Relaxed point defects in CaAuGa (Pnma)

Each is one defect in a periodic cell, named by the atoms that it adds and removes. Nearby atoms may have rearranged, and its site needn't be the most stable one. Unless it was free, the lattice is the bulk crystal's, which may come from another functional.

One Ga vacancy (Au16Ca16Ga15), relaxed in r2SCAN:
47
Lattice="-7.2981 0 7.666 7.2981 -9.0951 0 14.5962 -18.1902 15.3321" pbc="T T T"
Ga -1.319 -1.145 3.2
Ga 8.616 -12.516 4.505
Au 5.677 -7.958 4.498
Au -1.459 -3.412 4.536
Ca 3.629 -5.675 5.352
Ca -3.669 -1.147 5.352
Ca 7.307 -10.089 6.038
Ca -0.049 -5.718 6.142
Au 2.15 -7.958 6.942
Au 9.463 -12.547 6.985
Ga -2.287 -3.391 7.033
Ga 4.962 -7.958 7.057
Ga 9.656 -14.815 8.273
Ga 2.358 -10.197 8.273
Au 5.158 -10.226 8.355
Au -2.167 -5.668 8.362
Ca 7.316 -12.479 9.188
Ca 0.054 -7.958 9.29
Ca 10.946 -17.053 9.995
Ca 3.717 -12.494 9.972
Au 8.784 -14.684 10.746
Au 1.486 -10.327 10.746
Ga 5.953 -10.226 10.891
Ga -1.319 -5.676 10.866
Ga 15.914 -21.59 12.171
Au 13.049 -17.053 12.198
Au 5.839 -12.505 12.202
Ca 10.912 -14.766 13.058
Ca 3.614 -10.245 13.058
Ca 7.307 -14.922 13.704
Ca 14.547 -19.294 13.808
Au 16.761 -21.56 14.651
Ga 12.316 -17.053 14.729
Ga 5.011 -12.526 14.699
Au 9.542 -17.053 14.785
Ga 16.898 -23.821 15.939
Ga 9.6 -19.38 15.939
Au 12.43 -19.343 16.029
Au 5.158 -14.786 16.021
Ca 14.614 -21.628 16.854
Ca 7.303 -17.053 16.886
Ca 18.286 -26.148 17.614
Ca 11.015 -21.612 17.638
Au 16.101 -23.861 18.455
Au 8.803 -19.341 18.455
Ga 5.953 -14.786 18.557
Ga 15.925 -26.148 19.773
